Relaxed structures: Cmce Ba5Sb4(001) on Fm-3m BaSe(100)

1 cell of Ba5Sb4(001) on 4 of BaSe(100), with [010] along [011]; the film is strained by +5.0% and +3.1% in the plane and −2.5% along its normal. The learned potential PET-MAD placed the film on the substrate, for up to three pairs of terminations. DFT then relaxed up to 6 Å on each side of the interface, with the rest of the substrate held and the rest of the film rigid, and the same atoms of each slab alone.

The interface (49 Ba, 20 Sb and 24 Se atoms), relaxed in r2SCAN+rVV10:
93
Lattice="-9.3468 0 0 -4.6734 -9.3468 0 0 0 53.76" pbc="T T F"
Se -9.345 -9.342 7.178
Se -4.672 -9.342 7.178
Ba -11.681 -7.006 7.2
Ba -7.008 -7.006 7.2
Se -9.345 -4.668 7.178
Se -4.672 -4.668 7.178
Ba -7.008 -2.333 7.2
Ba -2.334 -2.333 7.2
Ba -9.344 -9.342 10.43
Ba -4.67 -9.342 10.43
Se -11.682 -7.004 10.436
Se -7.009 -7.004 10.436
Ba -9.344 -4.668 10.43
Ba -4.67 -4.668 10.43
Se -7.008 -2.33 10.436
Se -2.335 -2.33 10.436
Ba -11.684 -7.01 13.751
Ba -7.01 -7.01 13.751
Se -9.347 -4.673 13.751
Se -4.673 -4.673 13.751
Ba -7.01 -2.337 13.751
Ba -2.337 -2.337 13.751
Se -4.673 0 13.751
Se 0 0 13.751
Se -11.684 -7.01 17.055
Se -7.01 -7.01 17.055
Ba -9.347 -4.673 17.055
Ba -4.673 -4.673 17.055
Se -7.01 -2.337 17.055
Se -2.337 -2.337 17.055
Ba -4.673 0 17.055
Ba 0 0 17.055
Se -9.373 -4.673 20.323
Se -9.357 -9.325 20.399
Ba -11.719 -7.026 20.351
Ba -6.993 -7.025 20.361
Se -4.666 -4.673 20.369
Ba -6.994 -2.323 20.363
Ba -2.372 -2.32 20.352
Se -9.355 -0.022 20.397
Ba -9.325 -4.675 23.453
Se -11.716 -6.98 23.649
Se -7.024 -6.983 23.587
Se -7.028 -2.365 23.593
Ba -9.366 -9.271 23.747
Ba -4.78 -4.67 23.714
Se -2.368 -2.361 23.653
Ba -9.363 -0.071 23.746
Ba -11.986 -7.374 26.802
Ba -2.639 -1.926 26.802
Sb -4.878 -4.646 27.512
Sb -8.866 -8.265 27.573
Ba -8.348 -4.643 27.608
Sb -8.865 -1.03 27.573
Sb -2.4 -4.648 28.948
Ba -5.837 -7.622 29.257
Ba -5.836 -1.67 29.257
Ba -10.119 -7.307 30.782
Ba -10.121 -1.984 30.783
Sb -7.484 -4.648 31.128
Sb -13.211 -8.343 32.127
Ba -3.863 -4.646 32.128
Sb -3.863 -0.95 32.133
Sb -9.589 -4.641 33.128
Ba -6.94 -7.382 33.567
Ba -6.938 -1.91 33.568
Ba -11.609 -7.386 35.124
Ba -2.26 -1.908 35.13
Sb -4.912 -4.648 35.569
Sb -8.532 -8.349 36.572
Ba -8.531 -4.648 36.571
Sb -8.532 -0.946 36.567
Sb -2.807 -4.65 37.567
Ba -5.454 -7.388 38.008
Ba -5.457 -1.909 38.006
Ba -10.131 -7.386 39.575
Ba -10.135 -1.905 39.57
Sb -7.484 -4.648 40.011
Sb -13.211 -8.343 41.009
Ba -3.863 -4.646 41.011
Sb -3.863 -0.95 41.015
Sb -9.589 -4.641 42.01
Ba -6.924 -7.326 42.391
Ba -6.923 -1.969 42.391
Ba -11.438 -7.419 43.942
Ba -2.085 -1.875 43.947
Sb -5.134 -4.644 44.326
Sb -8.316 -8.264 45.486
Ba -8.671 -4.641 45.491
Sb -8.31 -1.016 45.48
Sb -2.93 -4.644 46.196
Ba -5.21 -7.519 46.586
Ba -5.205 -1.763 46.58

The strained slab of Cmce Ba5Sb4(001) alone (25 Ba and 20 Sb atoms), relaxed in r2SCAN+rVV10:
45
Lattice="-9.3468 0 0 -4.6734 -9.3468 0 0 0 33.6" pbc="T T F"
Ba -11.922 -7.496 6.82
Ba -2.576 -1.79 6.822
Sb -4.841 -4.641 7.368
Ba -8.417 -4.645 7.846
Sb -8.8 -8.252 7.855
Sb -8.799 -1.035 7.855
Sb -2.512 -4.646 9.047
Ba -5.708 -7.483 9.428
Ba -5.71 -1.805 9.428
Ba -10.149 -7.322 10.983
Ba -10.151 -1.967 10.983
Sb -7.506 -4.648 11.36
Sb -13.232 -8.343 12.358
Ba -3.884 -4.645 12.359
Sb -3.884 -0.95 12.364
Sb -9.61 -4.641 13.359
Ba -6.961 -7.382 13.798
Ba -6.959 -1.91 13.799
Ba -11.63 -7.386 15.355
Ba -2.281 -1.908 15.361
Sb -4.933 -4.647 15.8
Sb -8.553 -8.349 16.803
Ba -8.552 -4.648 16.802
Sb -8.553 -0.946 16.797
Sb -2.828 -4.65 17.798
Ba -5.475 -7.388 18.239
Ba -5.478 -1.909 18.237
Ba -10.152 -7.386 19.806
Ba -10.156 -1.905 19.801
Sb -7.506 -4.648 20.242
Sb -13.232 -8.343 21.24
Ba -3.884 -4.645 21.242
Sb -3.884 -0.95 21.246
Sb -9.61 -4.641 22.241
Ba -6.945 -7.326 22.622
Ba -6.944 -1.969 22.622
Ba -11.459 -7.418 24.174
Ba -2.106 -1.875 24.178
Sb -5.155 -4.644 24.557
Sb -8.338 -8.264 25.718
Ba -8.693 -4.641 25.722
Sb -8.332 -1.016 25.71
Sb -2.951 -4.644 26.427
Ba -5.231 -7.518 26.817
Ba -5.226 -1.762 26.811
